Relaxed structures from a DFT study of Ga on In's site next to interstitial H in In2O3 (Ia-3)

They can include metastable forms, forms that only their symmetry keeps from distorting, and reference structures, such as a clean host or a free molecule. Many lattices were held, and may come from another functional. Learned potentials proposed many of the starting structures, and made any amorphous part.

A supercell with the defect (1 Ga, 1 H, 31 In and 48 O atoms, charge +1), relaxed in r2SCAN:
81
Lattice="0 10.157 0 0 0 -10.157 -10.157 0 0" pbc="T T T"
In -7.621 7.942 -10.153
In -7.601 2.988 -10.145
In -5.033 10.14 -10.144
O -6.511 1.335 -9.202
O -3.645 3.748 -9.206
O -8.751 6.394 -9.215
O -1.441 8.81 -9.191
O -0.954 1.418 -8.835
O -9.191 3.655 -8.829
O -4.114 6.513 -8.822
O -6.052 8.739 -8.814
O -3.718 0.984 -8.74
O -6.409 4.127 -8.723
O -1.342 6.032 -8.746
O -8.821 9.198 -8.737
In -5.07 2.536 -7.961
In -0.009 7.612 -7.96
In -2.195 0.001 -7.609
In -7.969 5.089 -7.611
In -2.887 5.085 -7.618
In -7.282 10.148 -7.578
In 0.001 2.535 -7.269
In -5.081 7.62 -7.272
O -1.343 4.11 -6.497
O -6.424 6.049 -6.506
O -3.743 9.197 -6.509
O -8.824 0.969 -6.425
O -6.06 1.432 -6.421
O -4.116 3.66 -6.428
O -9.192 6.504 -6.419
O -0.968 8.743 -6.412
O -1.426 1.35 -6.044
O -8.738 3.734 -6.047
O -3.657 6.422 -6.048
O -6.506 8.814 -6.034
In -5.079 0.004 -5.082
In -2.555 2.888 -5.091
In -5.082 5.085 -5.082
In -0.004 5.075 -5.083
In -7.619 7.268 -5.079
In -2.548 7.966 -5.083
In -0.032 0.033 -5.03
In -7.638 2.205 -5.038
O -3.659 1.347 -4.113
O -6.495 3.733 -4.11
O -1.427 6.413 -4.12
O -8.755 8.821 -4.129
O -6.438 0.968 -3.656
O -0.954 3.618 -3.723
O -3.736 4.112 -3.661
O -6.061 6.498 -3.738
O -4.109 8.746 -3.737
O -8.828 6.034 -3.64
O -1.347 9.188 -3.636
O -9.242 1.494 -3.534
In -5.072 2.537 -2.882
In -0.01 7.606 -2.888
In -7.306 5.039 -2.558
In -2.211 5.093 -2.556
In -7.959 10.107 -2.589
In -2.851 0.035 -2.547
Ga -0.137 2.639 -2.324
In -5.085 7.623 -2.21
O -1.165 1.115 -1.524
O -8.915 3.857 -1.537
O -3.748 6.06 -1.435
O -9.203 8.73 -1.352
O -6.415 9.187 -1.413
O -4.053 1.432 -1.343
O -6.058 3.661 -1.344
O -0.964 6.486 -1.346
O -1.4 3.716 -1.057
O -6.54 6.39 -0.985
O -3.614 8.835 -0.984
O -8.438 1.108 -0.728
H -7.77 0.705 -0.13
In -2.503 2.227 -0.011
In -0.02 5.041 -0.03
In -5.073 5.096 -0.005
In -2.543 7.262 -0.005
In -0.064 10.118 -0.026

A supercell with the defect (1 Ga, 1 H, 31 In and 48 O atoms, charge +1), relaxed in HSE06:
81
Lattice="0 10.157 0 0 0 -10.157 -10.157 0 0" pbc="T T T"
In -7.622 7.941 -10.154
In -7.598 2.988 -10.144
In -5.033 10.139 -10.146
O -6.512 1.331 -9.198
O -3.645 3.749 -9.2
O -8.753 6.394 -9.209
O -1.44 8.813 -9.186
O -0.962 1.418 -8.834
O -9.184 3.658 -8.829
O -4.108 6.513 -8.826
O -6.058 8.739 -8.818
O -3.722 0.989 -8.743
O -6.408 4.121 -8.725
O -1.342 6.039 -8.746
O -8.821 9.19 -8.734
In -5.07 2.536 -7.96
In -0.01 7.612 -7.956
In -2.2 0.001 -7.609
In -7.966 5.09 -7.61
In -2.884 5.085 -7.619
In -7.284 10.147 -7.579
In 0 2.536 -7.269
In -5.082 7.62 -7.278
O -1.342 4.103 -6.493
O -6.423 6.055 -6.508
O -3.747 9.19 -6.51
O -8.825 0.976 -6.422
O -6.065 1.429 -6.423
O -4.109 3.661 -6.428
O -9.186 6.503 -6.418
O -0.978 8.743 -6.412
O -8.74 3.736 -6.051
O -3.657 6.421 -6.057
O -1.426 1.347 -6.049
O -6.507 8.814 -6.041
In -5.08 0.003 -5.084
In -2.556 2.885 -5.09
In -5.081 5.086 -5.085
In -0.004 5.075 -5.081
In -7.62 7.271 -5.08
In -2.549 7.963 -5.084
In -0.032 0.03 -5.032
In -7.637 2.208 -5.04
O -3.662 1.346 -4.108
O -6.493 3.733 -4.105
O -1.427 6.41 -4.113
O -8.757 8.822 -4.122
O -6.439 0.973 -3.66
O -0.961 3.616 -3.72
O -3.735 4.107 -3.664
O -6.066 6.497 -3.742
O -4.104 8.746 -3.741
O -8.829 6.039 -3.64
O -1.346 9.183 -3.636
O -9.239 1.493 -3.535
In -5.072 2.538 -2.882
In -0.012 7.605 -2.883
In -7.306 5.04 -2.56
In -2.214 5.092 -2.554
In -7.957 10.108 -2.589
In -2.85 0.034 -2.549
Ga -0.137 2.64 -2.326
In -5.085 7.622 -2.215
O -1.163 1.116 -1.517
O -8.914 3.855 -1.532
O -3.75 6.068 -1.436
O -9.199 8.733 -1.351
O -6.413 9.178 -1.415
O -4.048 1.432 -1.344
O -6.062 3.664 -1.345
O -0.971 6.484 -1.345
O -1.4 3.721 -1.052
O -6.542 6.389 -0.991
O -3.614 8.838 -0.99
O -8.43 1.102 -0.724
H -7.761 0.71 -0.127
In -2.505 2.23 -0.012
In -0.021 5.043 -0.026
In -5.072 5.098 -0.006
In -2.542 7.266 -0.006
In -0.061 10.118 -0.02

A supercell with the defect (1 Ga, 1 H, 31 In and 48 O atoms, charge +1), relaxed in PBEsol:
81
Lattice="0 10.157 0 0 0 -10.157 -10.157 0 0" pbc="T T T"
In -7.622 7.944 -10.153
In -7.606 2.994 -10.149
In -5.031 10.136 -10.146
O -6.519 1.326 -9.209
O -3.648 3.746 -9.206
O -8.753 6.395 -9.213
O -1.44 8.811 -9.189
O -0.958 1.416 -8.833
O -9.19 3.66 -8.827
O -4.112 6.511 -8.822
O -6.054 8.74 -8.813
O -3.721 0.988 -8.743
O -6.409 4.122 -8.724
O -1.342 6.034 -8.749
O -8.821 9.192 -8.736
In -5.072 2.535 -7.965
In -0.01 7.612 -7.96
In -2.195 0.001 -7.61
In -7.97 5.09 -7.611
In -2.888 5.084 -7.62
In -7.283 10.144 -7.578
In 0 2.535 -7.267
In -5.081 7.62 -7.272
O -1.345 4.106 -6.496
O -6.425 6.051 -6.505
O -3.744 9.194 -6.508
O -8.824 0.971 -6.426
O -6.064 1.43 -6.426
O -4.114 3.662 -6.43
O -9.191 6.502 -6.419
O -0.971 8.746 -6.412
O -3.658 6.422 -6.052
O -1.425 1.35 -6.046
O -8.74 3.734 -6.048
O -6.504 8.812 -6.035
In -5.08 0.004 -5.083
In -2.557 2.888 -5.091
In -5.083 5.085 -5.084
In -0.005 5.074 -5.083
In -7.62 7.268 -5.079
In -2.548 7.967 -5.084
In -0.032 0.034 -5.029
In -7.64 2.204 -5.039
O -3.662 1.347 -4.111
O -6.493 3.731 -4.108
O -1.426 6.413 -4.119
O -8.757 8.822 -4.125
O -6.439 0.969 -3.659
O -0.958 3.619 -3.722
O -3.736 4.11 -3.664
O -6.064 6.494 -3.739
O -4.106 8.748 -3.737
O -8.829 6.037 -3.644
O -1.347 9.184 -3.637
O -9.241 1.496 -3.534
In -5.072 2.536 -2.883
In -0.01 7.606 -2.888
In -7.306 5.04 -2.56
In -2.211 5.093 -2.557
In -7.961 10.111 -2.582
In -2.85 0.034 -2.547
Ga -0.137 2.64 -2.324
In -5.085 7.622 -2.211
O -1.164 1.115 -1.522
O -8.916 3.863 -1.537
O -3.748 6.063 -1.435
O -9.201 8.731 -1.352
O -6.414 9.181 -1.411
O -4.052 1.429 -1.343
O -6.06 3.664 -1.346
O -0.968 6.484 -1.348
O -1.395 3.714 -1.057
O -6.539 6.391 -0.989
O -3.614 8.833 -0.988
O -8.431 1.104 -0.719
H -7.735 0.724 -0.101
In -2.503 2.225 -0.013
In -0.019 5.044 -0.031
In -5.073 5.097 -0.006
In -2.542 7.262 -0.006
In -0.058 10.121 -0.024

A supercell with the defect (1 Ga, 1 H, 31 In and 48 O atoms, charge +1), relaxed in RPBE:
81
Lattice="0 10.157 0 0 0 -10.157 -10.157 0 0" pbc="T T T"
In -7.622 7.945 -10.151
In -7.601 2.993 -10.145
In -5.031 10.139 -10.142
O -6.523 1.33 -9.205
O -3.635 3.754 -9.209
O -8.742 6.388 -9.218
O -1.454 8.814 -9.192
O -0.95 1.425 -8.841
O -9.193 3.646 -8.832
O -4.117 6.525 -8.827
O -6.053 8.732 -8.817
O -3.723 0.986 -8.729
O -6.402 4.131 -8.711
O -1.334 6.027 -8.74
O -8.831 9.2 -8.729
In -5.071 2.538 -7.962
In -0.01 7.612 -7.961
In -2.192 0.001 -7.609
In -7.972 5.09 -7.61
In -2.888 5.086 -7.62
In -7.283 10.149 -7.58
In -10.155 2.533 -7.268
In -5.082 7.622 -7.27
O -1.338 4.109 -6.509
O -6.419 6.048 -6.515
O -3.749 9.2 -6.519
O -8.83 0.967 -6.437
O -6.062 1.444 -6.416
O -4.118 3.654 -6.423
O -9.195 6.512 -6.414
O -0.964 8.737 -6.405
O -1.436 1.346 -6.042
O -8.728 3.738 -6.043
O -3.648 6.418 -6.047
O -6.514 8.82 -6.03
In -5.078 0.007 -5.083
In -2.557 2.891 -5.092
In -5.083 5.087 -5.081
In -0.005 5.073 -5.084
In -7.62 7.266 -5.079
In -2.549 7.97 -5.084
In -0.034 0.037 -5.027
In -7.641 2.202 -5.035
O -3.648 1.342 -4.114
O -6.502 3.737 -4.111
O -1.438 6.406 -4.126
O -8.75 8.824 -4.136
O -0.953 3.607 -3.731
O -3.741 4.114 -3.652
O -6.062 6.505 -3.741
O -4.11 8.739 -3.741
O -6.43 0.965 -3.645
O -8.835 6.03 -3.632
O -1.342 9.186 -3.624
O -9.237 1.498 -3.544
In -5.071 2.536 -2.882
In -0.01 7.603 -2.892
In -7.306 5.038 -2.555
In -2.209 5.092 -2.557
In -7.959 10.104 -2.588
In -2.851 0.035 -2.542
Ga -0.132 2.634 -2.324
In -5.085 7.624 -2.209
O -1.162 1.105 -1.536
O -8.913 3.864 -1.546
O -3.753 6.058 -1.445
O -6.408 9.188 -1.419
O -4.058 1.44 -1.334
O -6.05 3.653 -1.338
O -0.962 6.493 -1.343
O -9.203 8.719 -1.349
O -1.403 3.716 -1.054
O -6.551 6.385 -0.983
O -3.603 8.839 -0.983
O -8.438 1.109 -0.73
H -7.761 0.713 -0.124
In -2.502 2.225 -0.009
In -0.014 5.041 -0.034
In -5.073 5.098 -0.005
In -2.542 7.257 -0.006
In -0.067 10.115 -0.031
